Relaxed surfaces of Au6Sn3Li7Mg3In3Na2 (P3m1)

Miller indices refer to the conventional cell with roughly a = 4.7 Å, c = 22.9 Å. A slab's termination, or an adsorbate's site, needn't be the most stable one. Unless it was free, the lattice is the bulk crystal's, which may come from another functional.

A (0001) slab (6 Au, 3 In, 7 Li, 3 Mg, 2 Na and 3 Sn atoms), relaxed in r2SCAN+rVV10 with the first 14 atoms held:
24
Lattice="4.654 0 0 -2.327 4.0304 0 0 0 36.6903" pbc="T T F"
Au 0 2.687 12.218
In 2.327 1.343 13.148
Li 0 0 14.164
Mg 0 2.687 15.117
Au 2.327 1.343 15.939
In 0 0 17.023
Li 0 2.687 17.994
Na 2.327 1.343 18.893
Au 0 0 20.026
Sn 0 2.687 20.855
Li 2.327 1.343 21.775
Mg 0 0 22.829
Au 0 2.687 23.68
In 2.327 1.343 24.674
Na 2.327 1.343 7.138
Au 0 0 8.763
Sn 0 2.687 9.097
Li 2.327 1.343 10.145
Mg 0 0 11.406
Li 0 0 25.574
Li 0 2.687 26.504
Au 2.327 1.343 27.516
Sn 0 0 28.274
Li 0 2.687 29.249

A (11-20) slab (30 Au, 15 In, 35 Li, 15 Mg, 10 Na and 15 Sn atoms), relaxed in r2SCAN+rVV10 with the first 24 atoms held:
120
Lattice="8.0609 0 0 0 22.931 0 0 0 24.1279" pbc="T T F"
Au 0 0.073 12.064
Sn 2.687 0.843 12.064
Li 5.374 1.756 12.064
Mg 0 2.819 12.064
Au 2.687 3.714 12.064
In 5.374 4.645 12.064
Li 0 5.66 12.064
Mg 2.687 6.613 12.064
Au 5.374 7.435 12.064
In 0 8.519 12.064
Li 2.687 9.49 12.064
Na 5.374 10.39 12.064
Au 0 11.522 12.064
Sn 2.687 12.351 12.064
Li 5.374 13.271 12.064
Mg 0 14.325 12.064
Au 2.687 15.177 12.064
In 5.374 16.17 12.064
Li 0 17.194 12.064
Li 2.687 18.031 12.064
Au 5.374 18.943 12.064
Sn 0 19.943 12.064
Li 2.687 20.777 12.064
Na 5.374 21.837 12.064
Na 6.212 9.695 5.389
Li 7.93 5.755 6.836
Na 5.47 21.754 6.837
Sn 2.634 0.995 7.127
Li 5.184 1.959 7.134
Sn 2.516 12.377 7.151
Li 5.241 12.9 7.19
In 5.393 4.723 7.29
Li 3.019 9.647 7.3
Mg 0.062 2.756 7.442
Mg 2.783 6.577 7.436
Au 8.009 11.384 7.436
In 5.304 16.036 7.367
Li 7.904 17.213 7.403
Sn 0.021 19.949 7.378
Li 2.469 21.151 7.375
In 0.124 8.482 7.455
Mg 8.046 14.186 7.473
Li 2.792 18.013 7.543
Au 2.771 3.736 7.609
Au 5.467 7.492 7.55
Au 0.154 22.816 7.593
Au 2.716 15.057 7.688
Au 5.608 18.785 7.796
Li 5.882 10.05 8.379
Au 4.009 22.89 9.485
Sn 6.644 0.89 9.628
Au 3.913 11.483 9.602
Li 6.626 20.905 9.592
Li 1.364 1.674 9.704
In 1.247 4.653 9.694
Mg 6.782 6.692 9.741
In 4.029 8.516 9.748
Na 1.203 10.319 9.727
Sn 6.67 12.352 9.716
Li 1.397 13.206 9.734
In 1.313 16.198 9.745
Sn 3.982 19.967 9.667
Mg 4.036 2.703 9.753
Au 6.66 3.734 9.782
Li 4.053 5.578 9.755
Au 1.411 7.405 9.816
Mg 4.097 14.231 9.788
Au 6.733 15.186 9.798
Li 4.079 17.18 9.771
Au 1.332 18.95 9.758
Li 6.811 18.049 9.93
Na 1.342 21.807 9.861
Li 6.811 18.049 14.197
Au 6.66 3.734 14.346
Au 1.411 7.405 14.312
Mg 4.097 14.231 14.34
Au 6.733 15.186 14.33
Na 1.342 21.807 14.267
Li 1.364 1.674 14.424
Mg 4.036 2.703 14.375
In 1.247 4.653 14.434
Li 4.053 5.578 14.373
Mg 6.782 6.692 14.387
In 4.029 8.516 14.379
Na 1.203 10.319 14.401
Sn 6.67 12.352 14.411
Li 1.397 13.206 14.394
In 1.313 16.198 14.383
Li 4.079 17.18 14.357
Au 1.332 18.95 14.37
Sn 6.644 0.89 14.5
Au 3.913 11.483 14.526
Sn 3.982 19.967 14.461
Li 6.626 20.905 14.536
Au 4.009 22.89 14.643
Li 5.882 10.05 15.749
Au 5.608 18.785 16.332
Au 2.716 15.057 16.44
Au 2.771 3.736 16.519
Au 0.154 22.816 16.535
Au 5.467 7.492 16.578
Li 2.792 18.013 16.584
Mg 0.062 2.756 16.686
Mg 2.783 6.577 16.692
In 0.124 8.482 16.673
Au 8.009 11.384 16.692
Mg 8.046 14.186 16.654
Li 7.904 17.213 16.725
In 5.393 4.723 16.838
Li 3.019 9.647 16.828
In 5.304 16.036 16.76
Sn 0.021 19.949 16.75
Li 2.469 21.151 16.753
Li 5.241 12.9 16.938
Sn 2.634 0.995 17.001
Li 5.184 1.959 16.994
Sn 2.516 12.377 16.977
Li 7.93 5.755 17.292
Na 5.47 21.754 17.291
Na 6.212 9.695 18.739

A (01-12) slab (18 Au, 9 In, 21 Li, 9 Mg, 6 Na and 9 Sn atoms), relaxed in r2SCAN+rVV10 with the first 24 atoms held:
72
Lattice="4.654 0 0 0 24.3065 0 0 0 25.355" pbc="T T F"
Mg 0 2.659 11.226
Mg 2.327 6.684 11.235
Mg 2.327 14.851 11.212
Na 0 10.693 11.25
Li 0 18.793 11.251
Na 2.327 22.829 11.256
Au 0 0.069 12.136
Au 2.327 12.207 12.142
Au 2.327 3.949 12.196
Au 0 7.905 12.23
Au 0 16.1 12.197
Au 2.327 20.099 12.216
Sn 2.327 1.241 13.149
In 2.327 9.373 13.138
Sn 0 13.434 13.135
In 2.327 17.483 13.135
In 0 5.273 13.155
Sn 0 21.488 13.152
Li 0 2.547 14.113
Li 2.327 6.676 14.086
Li 0 10.735 14.083
Li 2.327 14.748 14.097
Li 0 18.894 14.063
Li 2.327 22.72 14.143
Na 2.327 9.302 7.016
Na 0 21.542 7.07
Mg 2.327 1.348 7.561
Mg 0 5.252 7.605
Mg 0 13.526 7.606
Li 2.327 17.454 7.661
Au 0 2.609 8.465
Au 0 10.763 8.482
Au 2.327 14.772 8.538
Au 2.327 22.961 8.47
Au 2.327 6.591 8.574
Au 0 18.845 8.717
Sn 2.327 20.23 9.033
In 0 8.023 9.061
Sn 2.327 12.079 9.095
Sn 0 24.23 9.132
In 2.327 3.93 9.234
In 0 16.165 9.197
Li 2.327 9.361 9.964
Li 0 21.411 10.13
Li 2.327 1.216 10.342
Li 0 5.384 10.344
Li 2.327 17.671 10.289
Li 0 13.403 10.351
Mg 0 8.025 15.05
Li 2.327 20.175 14.981
Mg 2.327 3.898 15.111
Na 2.327 12.124 15.105
Mg 0 16.036 15.104
Na 0 24.206 15.076
Au 0 5.307 15.973
Au 2.327 17.44 15.973
Au 0 21.449 16.034
Au 2.327 9.252 16.098
Au 2.327 1.332 16.225
Au 0 13.44 16.52
In 0 18.775 16.762
In 2.327 6.573 16.894
In 0 10.653 16.885
Sn 2.327 22.851 16.927
Sn 0 2.661 17.021
Sn 2.327 14.861 17.022
Li 2.327 20.212 17.698
Li 0 7.924 17.886
Li 2.327 12.185 17.912
Li 0 16.075 18.04
Li 0 24.206 17.963
Li 2.327 3.831 18.065

A (11-22) slab (30 Au, 15 In, 35 Li, 15 Mg, 10 Na and 15 Sn atoms), relaxed in r2SCAN+rVV10 with the first 46 atoms held:
120
Lattice="8.0609 0 0 0 23.3985 0 0 0 26.2189" pbc="T T F"
Li 4.03 4.158 11.03
Li 0 15.925 11.044
Mg 6.717 5.092 11.22
Li 2.687 16.745 11.21
Au 1.343 5.898 11.383
Au 5.374 17.639 11.392
In 4.03 6.96 11.599
Sn 0 18.619 11.591
Li 6.717 7.912 11.792
Li 2.687 19.436 11.756
Na 1.343 8.793 11.971
Na 5.374 20.475 11.967
Au 4.03 9.904 12.196
Au 0 21.619 12.2
Sn 6.717 10.716 12.361
Sn 2.687 22.373 12.353
Li 1.343 11.617 12.544
Li 5.374 23.268 12.534
Mg 0 0.911 12.746
Mg 4.03 12.65 12.754
Au 2.687 1.789 12.924
Au 6.717 13.485 12.923
In 5.374 2.7 13.109
In 1.343 14.459 13.121
Li 0 3.696 13.311
Li 4.03 15.462 13.324
Mg 2.687 4.629 13.5
Li 6.717 16.282 13.491
Au 5.374 5.435 13.664
Au 1.343 17.176 13.672
In 0 6.497 13.879
Sn 4.03 18.156 13.871
Li 6.717 18.973 14.037
Li 2.687 7.449 14.073
Na 1.343 20.012 14.248
Na 5.374 8.331 14.251
Au 0 9.441 14.477
Au 4.03 21.156 14.48
Sn 2.687 10.253 14.642
Sn 6.717 21.911 14.633
Li 5.374 11.154 14.825
Li 1.343 22.805 14.815
Mg 4.03 0.448 15.026
Mg 0 12.188 15.034
Au 6.717 1.326 15.204
Au 2.687 13.022 15.204
Na 5.981 8.594 7.075
Sn 2.767 0.144 7.615
Li 5.451 1.054 7.61
Li 7.622 5.356 7.606
Na 1.974 9.05 7.627
Sn 6.752 11.711 7.559
Li 1.346 12.452 7.716
Li 5.147 21.417 7.696
Au 0.087 23.177 7.872
Au 4.219 11.02 7.984
Mg 0.157 2.383 8.238
Mg 4.097 13.678 8.275
In 5.459 3.78 8.469
In 1.352 15.311 8.486
Au 2.875 2.797 8.601
Au 6.808 14.312 8.606
Li 3.946 16.601 8.563
Mg 2.682 5.614 8.954
Li 6.845 17.387 9.065
Na 1.099 20.752 9.201
Au 5.43 6.424 9.271
Sn 4.141 19.189 9.296
In -0.001 7.433 9.358
Au 1.614 17.906 9.417
Au 7.836 10.278 9.778
Li 5.176 9.201 9.852
Au 3.791 21.991 9.858
Sn 6.555 22.805 10.002
Sn 2.542 11.07 10.074
Li 1.318 0.247 10.197
Li 5.394 11.967 10.233
Mg 4.057 1.273 10.436
Mg 0.027 12.977 10.492
Au 6.693 2.209 10.704
Au 2.664 13.86 10.721
In 5.311 14.958 10.844
In 1.298 3.194 10.859
In 1.273 2.292 15.407
In 5.326 14.106 15.407
Li 0.055 15.092 15.519
Li 4.084 3.242 15.565
Li 2.823 15.831 15.652
Mg 6.824 4.21 15.755
Au 1.436 5.026 15.84
Au 5.385 16.874 15.916
In 4.071 6.066 16.167
Sn 8.027 17.769 16.219
Li 2.737 18.551 16.358
Na 1.019 7.844 16.691
Au 0.156 20.542 16.69
Au 3.939 8.836 16.751
Na 5.353 19.915 16.905
Sn 6.606 9.819 17.025
Sn 2.693 21.593 17.054
Au 6.681 12.552 17.226
Au 2.619 0.969 17.348
Mg 4.037 11.536 17.252
Mg 7.944 23.184 17.261
Li 1.168 10.712 17.489
In 5.389 1.765 17.727
In 1.197 13.554 17.701
Li 6.74 15.255 17.855
Au 1.574 16.285 17.861
Mg 2.772 3.657 18.024
Au 5.494 4.535 18.003
Li 3.869 14.385 18.006
Li 5.955 7.307 18.082
Li 8.06 2.47 18.323
In 0.106 5.289 18.397
Sn 4.123 17.081 18.415
Li 2.98 6.695 18.658
Li 6.734 17.868 18.681
Li 4.287 22.904 18.932
Na 1.837 19.273 19.058

A (11-22) slab (30 Au, 15 In, 35 Li, 15 Mg, 10 Na and 15 Sn atoms), relaxed in r2SCAN+rVV10 with the first 44 atoms held:
120
Lattice="8.0609 0 0 0 23.3985 0 0 0 26.0471" pbc="T T F"
Li 0 3.696 11.034
Li 4.03 15.462 11.047
Mg 2.687 4.629 11.223
Li 6.717 16.282 11.214
Au 5.374 5.435 11.387
Au 1.343 17.176 11.395
In 0 6.497 11.602
Sn 4.03 18.156 11.594
Li 2.687 7.449 11.796
Li 6.717 18.973 11.76
Na 5.374 8.331 11.974
Na 1.343 20.012 11.971
Au 0 9.441 12.2
Au 4.03 21.156 12.203
Sn 2.687 10.253 12.365
Sn 6.717 21.911 12.356
Li 5.374 11.154 12.548
Li 1.343 22.805 12.538
Mg 4.03 0.448 12.749
Mg 0 12.188 12.757
Au 6.717 1.326 12.927
Au 2.687 13.022 12.927
In 1.343 2.238 13.112
In 5.374 13.996 13.124
Li 4.03 3.233 13.314
Li 0 14.999 13.328
Mg 6.717 4.167 13.504
Li 2.687 15.819 13.494
Au 1.343 4.972 13.667
Au 5.374 16.713 13.676
In 4.03 6.035 13.883
Sn 0 17.693 13.875
Li 2.687 18.51 14.04
Li 6.717 6.987 14.076
Na 1.343 7.868 14.255
Na 5.374 19.55 14.251
Au 4.03 8.978 14.48
Au 0 20.693 14.484
Sn 6.717 9.79 14.645
Sn 2.687 21.448 14.637
Li 1.343 10.692 14.828
Li 5.374 22.342 14.818
Mg 4.03 11.725 15.038
Mg 0 23.384 15.03
Na 1.877 8.1 7.075
Na 0.958 20.848 7.149
Sn 2.735 11.171 7.532
Li 7.297 16.557 7.546
Li 3.62 4.894 7.626
Na 5.94 8.672 7.604
Sn 6.794 23.146 7.592
Li 1.429 0.606 7.683
Li 5.386 11.996 7.736
Au 4.14 22.706 7.844
Au 0.163 10.647 7.973
Mg 4.202 1.915 8.223
Mg 0.018 13.371 8.282
In 1.435 3.342 8.462
In 5.339 14.796 8.516
Au 6.908 2.369 8.609
Au 2.758 13.731 8.615
Mg 6.726 5.178 8.961
Li 2.612 16.549 8.959
Na 5.416 20.351 9.07
Au 1.41 5.975 9.282
Sn 0.004 18.557 9.283
In 4.037 6.98 9.36
Au 5.46 17.421 9.378
Li 2.582 19.441 9.583
Au 3.81 9.809 9.792
Li 1.145 8.767 9.851
Au 7.943 21.538 9.865
Sn 2.568 22.362 9.983
Sn 6.578 10.604 10.087
Li 1.359 11.549 10.2
Li 5.368 23.195 10.193
Mg 0.025 0.818 10.439
Mg 4.071 12.499 10.519
Au 2.666 1.753 10.695
Au 6.685 13.382 10.745
In 1.261 14.497 10.845
In 5.328 2.736 10.864
Au 2.664 0.863 15.121
Au 6.731 12.58 15.189
In 5.284 1.827 15.429
In 1.298 13.637 15.415
Li 4.108 14.618 15.526
Li 0.039 2.771 15.574
Li 6.877 15.588 15.661
Mg 2.787 3.736 15.757
Au 5.46 4.565 15.833
Au 1.457 16.386 15.844
In 0.038 5.594 16.165
Sn 4.088 17.294 16.183
Na 5.04 7.365 16.7
Au 4.116 20.078 16.661
Au 7.966 8.367 16.753
Na 1.163 19.332 16.789
Sn 2.567 9.354 17.032
Sn 6.673 21.144 17.044
Au 2.654 12.086 17.234
Mg 3.9 22.753 17.231
Mg 0.001 11.076 17.252
Au 6.649 0.495 17.352
Li 5.207 10.225 17.451
In 1.376 1.284 17.704
In 5.24 13.063 17.704
Li 2.735 14.84 17.859
Au 5.646 15.771 17.87
Mg 6.787 3.175 18.023
Au 1.45 4.056 18.004
Li 7.9 13.932 17.987
Li 6.063 18.548 17.961
Li 1.928 6.824 18.071
Sn 0.152 16.645 18.302
In 4.132 4.779 18.393
Li 4.011 1.957 18.554
Li 7.019 6.198 18.66
Li 2.846 17.595 18.66
Li 0.243 22.408 18.936

A (11-21) slab (30 Au, 15 In, 35 Li, 15 Mg, 10 Na and 15 Sn atoms), relaxed in r2SCAN+rVV10 with the first 44 atoms held:
120
Lattice="8.0609 0 0 4.0304 23.0487 0 0 0 26.2776" pbc="T T F"
Li 9.404 12.968 11.057
Mg 4.03 14.017 11.164
Au 6.717 14.864 11.25
In 9.404 15.853 11.35
Li 4.03 16.872 11.454
Li 6.717 17.704 11.538
Au 9.404 18.611 11.63
Sn 4.03 19.606 11.731
Li 6.717 20.435 11.815
Na 9.404 21.491 11.922
Au 4.03 22.652 12.04
Sn 2.687 0.369 12.118
Li 5.374 1.277 12.21
Mg 8.061 2.335 12.317
Au 2.687 3.225 12.408
In 5.374 4.151 12.502
Li 8.061 5.161 12.604
Mg 2.687 6.109 12.7
Au 5.374 6.927 12.783
In 8.061 8.006 12.893
Li 2.687 8.972 12.991
Na 5.374 9.867 13.082
Au 8.061 10.994 13.196
Sn 2.687 11.818 13.28
Li 5.374 12.733 13.373
Mg 8.061 13.782 13.479
Au 2.687 14.629 13.565
In 5.374 15.618 13.665
Li 8.061 16.637 13.769
Li 10.748 17.469 13.853
Au 5.374 18.376 13.945
Sn 8.061 19.371 14.046
Li 10.748 20.201 14.13
Na 5.374 21.256 14.237
Sn 6.717 0.134 14.433
Au 8.061 22.417 14.355
Li 1.343 1.042 14.525
Mg 4.03 2.1 14.632
Au 6.717 2.99 14.723
In 1.343 3.916 14.817
Li 4.03 4.926 14.919
Mg 6.717 5.874 15.015
Au 1.343 6.692 15.098
In 4.03 7.771 15.208
Na 6.19 10.036 6.436
Li 7.377 6.401 6.583
Li 5.454 1.99 7.23
Sn 2.767 1.044 7.299
Au 8.145 0.77 7.598
Li 9.182 21.977 7.593
Mg 8.213 3.429 7.669
In 5.463 4.782 7.797
Au 2.894 3.753 8.026
Mg 2.626 6.535 8.06
Li 3.043 9.597 8.241
Au 5.367 7.526 8.276
In 8.175 8.46 8.296
Sn 2.516 12.354 8.409
Li 5.232 12.898 8.522
Au 8.007 11.354 8.597
Mg 8.045 14.13 8.851
In 5.312 15.984 8.93
Au 2.701 15.006 9.123
Li 7.973 17.157 9.06
Na 5.12 21.479 9.129
Li 10.858 18.132 9.333
Li 5.897 9.908 9.422
Sn 8.16 19.894 9.378
Au 5.632 18.653 9.627
Sn 6.554 0.568 9.75
Au 7.819 22.753 9.672
Li 1.318 1.433 9.848
Mg 4.067 2.436 10.005
Au 6.688 3.448 10.155
In 1.3 4.426 10.215
Li 4.063 5.36 10.261
Mg 6.795 6.432 10.33
Au 1.408 7.166 10.568
In 4.017 8.269 10.607
Na 9.276 10.066 10.746
Au 3.921 11.266 10.753
Sn 6.662 12.074 10.951
Na 9.245 9.566 15.41
Au 3.9 10.704 15.628
Sn 6.658 11.562 15.616
Li 9.447 12.432 15.684
Mg 4.089 13.461 15.73
Au 6.732 14.382 15.823
In 9.363 15.431 15.967
Li 4.091 16.436 16.019
Li 6.844 17.19 16.032
Au 9.403 18.21 16.195
Sn 3.963 19.205 16.436
Li 6.694 19.923 16.468
Au 4.094 22.089 16.634
Li 5.828 9.184 16.764
Na 9.325 21.157 16.785
Sn 2.67 0.011 16.869
Mg 8.143 1.775 16.936
Au 2.763 2.816 16.887
Li 5.216 1.031 17.267
In 5.384 3.777 17.271
Mg 2.782 5.602 17.343
Au 5.435 6.544 17.283
In 8.119 7.505 17.488
Li 7.992 4.693 17.565
Li 2.963 8.611 17.742
Au 7.988 10.361 17.813
Au 2.663 14.03 17.891
Mg 8.02 13.117 18.033
Sn 2.515 11.31 18.153
Li 5.221 11.888 18.191
Au 5.558 17.795 18.178
In 5.254 15.003 18.305
Li 10.773 16.796 18.305
Li 7.864 15.993 18.473
Sn 8.107 18.68 18.653
Li 10.713 19.514 18.888
Na 5.832 20.966 19.085
Na 6.139 8.515 19.669

A (0001) slab (6 Au, 3 In, 7 Li, 3 Mg, 2 Na and 3 Sn atoms), relaxed in r2SCAN+rVV10 with the first 14 atoms held:
24
Lattice="4.654 0 0 -2.327 4.0304 0 0 0 36.8518" pbc="T T F"
Au 0 2.687 12.197
In 2.327 1.343 13.191
Li 0 0 14.215
Li 0 2.687 15.052
Au 2.327 1.343 15.963
Sn 0 0 16.964
Li 0 2.687 17.797
Na 2.327 1.343 18.858
Au 0 0 20.025
Sn 0 2.687 20.795
Li 2.327 1.343 21.707
Mg 0 0 22.77
Au 0 2.687 23.666
In 2.327 1.343 24.596
Na 2.327 1.343 7.168
Au 0 0 8.783
Sn 0 2.687 9.136
Li 2.327 1.343 10.183
Mg 0 0 11.438
Li 0 0 25.504
Mg 0 2.687 26.511
Au 2.327 1.343 27.465
In 0 0 28.329
Li 0 2.687 29.383

A (10-13) slab (18 Au, 9 In, 21 Li, 9 Mg, 6 Na and 9 Sn atoms), relaxed in r2SCAN+rVV10 with the first 26 atoms held:
72
Lattice="4.654 0 0 2.327 25.9235 0 0 0 25.3437" pbc="T T F"
Li 4.654 17.203 10.803
Li 2.327 3.127 10.975
In 2.327 14.93 11.124
Au 4.654 0.779 11.256
Mg 4.654 12.671 11.452
Li 4.654 24.343 11.531
Sn 2.327 10.299 11.719
Au 2.327 22.229 11.935
Na 4.654 7.937 11.993
Li 4.654 19.631 12.084
In 2.327 5.656 12.309
Au 2.327 17.383 12.417
Mg 4.654 3.343 12.608
Li 4.654 15.209 12.79
In 2.327 0.975 12.878
Au 2.327 12.798 13.037
Mg 2.327 24.657 13.215
Li 4.654 10.486 13.337
Sn 4.654 22.283 13.482
Au 2.327 8.312 13.71
Na 2.327 19.943 13.767
Li 4.654 5.888 13.95
Sn 4.654 17.641 14.072
Au 2.327 3.443 14.18
Li 2.327 15.323 14.369
Li 4.654 1.247 14.54
Li 4.654 4.64 7.193
Li 2.327 18.93 7.505
Li 4.654 0.207 7.605
In 4.655 16.674 7.564
Na 2.327 9.926 7.675
Mg 2.328 14.378 7.931
Au 2.327 3.06 7.987
Sn 4.654 12.303 8.049
Au 4.654 24.513 8.443
In 4.654 7.481 8.762
Mg 2.327 5.51 9.062
Au 4.654 18.965 9.054
In 4.653 2.809 9.302
Li 2.328 17 9.337
Au 4.654 14.695 9.561
Mg 2.327 0.784 9.665
Li 2.327 12.155 9.72
Na 4.654 21.813 9.697
Sn 2.327 24.167 9.771
Au 4.655 10.199 9.972
Li 2.327 8.172 10.169
Sn 2.327 19.596 10.443
Au 4.654 5.267 10.705
In 4.654 13.224 14.764
Au 4.654 24.746 14.78
Mg 2.328 10.729 14.913
Li 2.327 22.45 15.034
Sn 4.656 8.484 15.531
Au 4.653 20.157 15.545
Na 2.327 6.146 15.598
Li 2.327 17.82 15.834
In 4.653 3.748 15.882
Au 4.654 15.73 15.975
Mg 2.327 1.171 16.15
Au 4.655 11.075 16.403
In 2.326 24.788 16.635
Mg 4.653 22.637 16.725
Li 2.328 12.716 16.762
Au 4.654 6.185 17.032
Sn 2.327 20.536 17.154
Au 4.653 1.487 17.347
Li 2.327 9.344 17.392
Sn 2.329 15.444 17.43
Li 2.328 3.798 17.742
Li 4.656 13.757 17.882
Na 4.652 18.138 17.972

A (11-23) slab (30 Au, 15 In, 35 Li, 15 Mg, 10 Na and 15 Sn atoms), relaxed in r2SCAN+rVV10 with the first 51 atoms held:
120
Lattice="8.0609 0 0 4.0304 23.97 0 0 0 27.5278" pbc="T T F"
Mg 6.717 5.648 11.541
Na 9.404 21.568 11.522
Mg 8.061 13.704 11.561
Au 1.343 6.435 11.78
Au 2.687 14.519 11.809
Au 4.03 22.685 11.862
In 4.03 7.472 12.096
In 5.374 15.47 12.098
Sn 6.717 23.421 12.086
Li 5.374 0.324 12.352
Li 6.717 8.401 12.379
Li 8.061 16.449 12.396
Na 9.404 9.261 12.641
Li 10.748 17.249 12.64
Mg 8.061 1.341 12.662
Au 2.687 2.198 12.923
Au 5.374 18.122 12.905
Au 4.03 10.345 12.97
In 5.374 3.088 13.193
Sn 6.717 11.138 13.212
Sn 8.061 19.079 13.197
Li 10.748 19.876 13.439
Li 8.061 4.059 13.489
Li 9.404 12.018 13.48
Na 5.374 20.891 13.748
Mg 2.687 4.971 13.767
Mg 4.03 13.026 13.787
Au 5.374 5.757 14.006
Au 6.717 13.841 14.035
Au 8.061 22.007 14.088
In 8.061 6.794 14.322
In 9.404 14.792 14.324
Sn 10.748 22.744 14.312
Li 2.687 7.724 14.605
Li 4.03 15.771 14.622
Li 5.374 23.617 14.578
Mg 4.03 0.664 14.888
Na 5.374 8.584 14.867
Li 6.717 16.572 14.866
Au 6.717 1.52 15.149
Au 9.404 17.444 15.132
Au 8.061 9.668 15.197
In 1.343 2.41 15.42
Sn 2.687 10.46 15.438
Sn 4.03 18.401 15.423
Li 4.03 3.382 15.715
Li 5.374 11.34 15.706
Li 6.717 19.198 15.666
Mg 6.717 4.293 15.993
Mg 8.061 12.349 16.013
Na 9.404 20.213 15.974
Sn 2.704 1.175 7.399
Li 5.457 1.476 7.581
Li 7.323 6.458 7.729
Au 8.172 0.697 7.795
Mg 8.177 3.291 8.307
Li 9.313 10.505 8.539
Sn 6.677 12.548 8.532
In 5.447 4.438 8.55
Au 2.81 3.665 8.692
Au 3.987 12.115 8.731
Li 9.325 13.515 8.68
Na 5.172 22.071 8.806
Mg 2.556 6.404 9.291
Mg 4.115 14.611 9.388
Au 7.833 23.73 9.552
Au 5.391 6.921 9.711
Au 6.823 15.067 9.734
In 9.384 16.169 9.799
Sn 6.571 0.102 9.859
In 8.068 8.138 9.859
Na 5.133 9.761 9.904
Li 1.333 0.993 10.09
Li 3.907 17.353 10.12
Mg 4.099 2.156 10.466
Li 6.83 17.838 10.49
Au 7.823 11.008 10.669
Au 6.731 2.865 10.775
Sn 2.51 11.764 10.943
In 1.298 3.812 11.014
Au 9.612 18.654 10.963
Sn 4.048 19.878 10.955
Li 3.983 4.832 11.161
Li 5.343 12.519 11.165
Li 6.644 20.658 11.259
Au 1.339 5.133 16.167
Au 2.678 13.174 16.187
Au 4.088 21.175 16.22
In 3.962 6.12 16.567
In 5.279 14.206 16.592
Sn 6.706 22.094 16.642
Li 8.102 15.1 16.721
Li 6.648 7.051 16.909
Li 2.833 15.855 16.961
Mg 4.083 23.771 17.053
Au 2.714 0.857 17.218
Au 5.444 16.925 17.255
Li 9.239 22.976 17.309
Na 9.354 8.174 17.439
Au 4.129 8.807 17.378
Sn 8.086 17.684 17.657
In 5.351 1.757 17.788
Sn 6.689 9.818 17.782
Mg 3.855 11.41 18.144
Li 10.83 18.416 18.054
Li 8.012 2.447 18.186
Mg 2.738 3.474 18.182
Au 6.609 12.501 18.243
Au 5.418 4.496 18.278
Na 5.533 19.81 18.537
In 8.103 5.198 18.725
In 9.326 13.429 18.727
Li 6.737 15.051 19.035
Li 2.807 6.185 19.096
Au 9.728 16.124 19.204
Li 3.955 14.064 19.412
Li 8.537 10.908 19.565
Na 5.844 7.383 19.687
Sn 4.289 16.758 19.782
Li 7.136 17.355 20.287

A (01-18) slab (30 Au, 15 In, 35 Li, 15 Mg, 10 Na and 15 Sn atoms), relaxed in r2SCAN+rVV10 with the first 24 atoms held:
120
Lattice="4.654 0 0 0 39.5661 0 0 0 24.4219" pbc="T T F"
Au 0 6.612 12.082
Au 0 26.385 12.095
Mg 2.327 31.294 12.147
Li 0 36.241 12.145
Sn 2.327 1.553 12.241
Sn 2.327 8.153 12.233
Mg 2.327 11.487 12.18
Au 0 13.101 12.229
In 2.327 14.735 12.25
Li 0 16.418 12.201
Mg 2.327 18.065 12.203
In 2.327 21.36 12.207
Li 0 23.018 12.194
Na 2.327 24.634 12.24
Sn 2.327 27.96 12.199
Li 0 29.588 12.228
Au 0 32.882 12.232
In 2.327 34.553 12.201
Li 2.327 37.821 12.242
Li 0 3.131 12.34
Na 2.327 4.84 12.254
Li 0 9.776 12.268
Au 0 19.637 12.312
Au 0 39.444 12.277
Li 0 2.609 6.302
Li 0 22.417 6.277
Li 0 9.31 6.444
Na 2.327 18.168 6.977
Na 2.327 37.926 7.064
Li 0 29.455 7.35
In 2.327 14.572 7.432
In 2.327 27.851 7.39
Sn 2.327 1.679 7.514
In 2.327 8.165 7.478
Sn 2.327 21.471 7.475
Sn 2.327 34.45 7.489
Mg 2.327 4.832 7.592
Mg 2.327 11.351 7.613
Li 0 16.1 7.567
Mg 2.327 24.608 7.583
Au 0 19.927 7.719
Li 2.327 31.438 7.733
Au 0 0.153 7.781
Au 0 6.588 7.751
Au 0 13.127 7.806
Au 0 26.382 7.768
Li 0 35.893 7.839
Au 0 33.121 7.926
Li 2.327 19.62 9.607
Mg 0 8.288 9.796
In 0 17.997 9.805
Sn 0 24.59 9.819
Au 2.327 29.581 9.848
In 0 31.204 9.835
Au 2.327 36.154 9.819
Li 2.327 39.408 9.751
Au 2.327 3.258 9.913
Sn 0 4.808 9.851
Li 2.327 6.509 9.908
In 0 11.358 9.864
Li 2.327 13.076 9.885
Au 2.327 16.325 9.853
Na 0 21.405 9.942
Au 2.327 23.035 9.913
Li 2.327 26.27 9.91
Mg 0 28.033 9.885
Li 2.327 33.016 9.869
Sn 0 37.817 9.878
Na 0 1.661 9.972
Au 2.327 9.794 10.017
Mg 0 14.75 9.986
Li 0 34.576 10.106
Mg 0 14.909 14.45
Au 2.327 16.423 14.42
Au 2.327 29.785 14.402
Mg 0 34.689 14.404
Au 2.327 36.171 14.414
Li 2.327 39.44 14.385
Li 0 1.492 14.455
Na 0 8.221 14.452
Li 2.327 19.704 14.517
Mg 0 21.37 14.518
Li 2.327 26.254 14.501
Na 0 27.973 14.541
In 0 37.758 14.522
Li 2.327 6.472 14.6
Au 2.327 9.971 14.588
In 0 17.98 14.626
In 0 24.529 14.578
Au 2.327 3.083 14.712
Sn 0 4.711 14.677
Sn 0 11.515 14.675
Au 2.327 22.873 14.651
Sn 0 31.254 14.733
Li 2.327 32.899 14.733
Li 2.327 13.111 14.814
Au 0 6.637 16.626
Au 0 13.527 16.62
Au 0 33.309 16.599
Au 0 19.738 16.705
Mg 2.327 37.801 16.737
Au 0 39.423 16.67
Li 0 2.848 16.849
Li 2.327 5.003 16.779
Mg 2.327 18.059 16.831
Mg 2.327 24.65 16.831
Au 0 26.218 16.761
In 2.327 1.299 16.941
Li 0 9.499 16.93
Sn 2.327 34.747 16.94
Sn 2.327 8.059 16.978
Sn 2.327 14.997 16.963
In 2.327 21.218 17.056
In 2.327 27.718 17.101
Li 0 29.207 17.066
Li 0 22.768 17.214
Na 2.327 31.388 17.324
Na 2.327 11.632 17.408
Li 0 36.008 17.778
Li 0 16.15 17.932
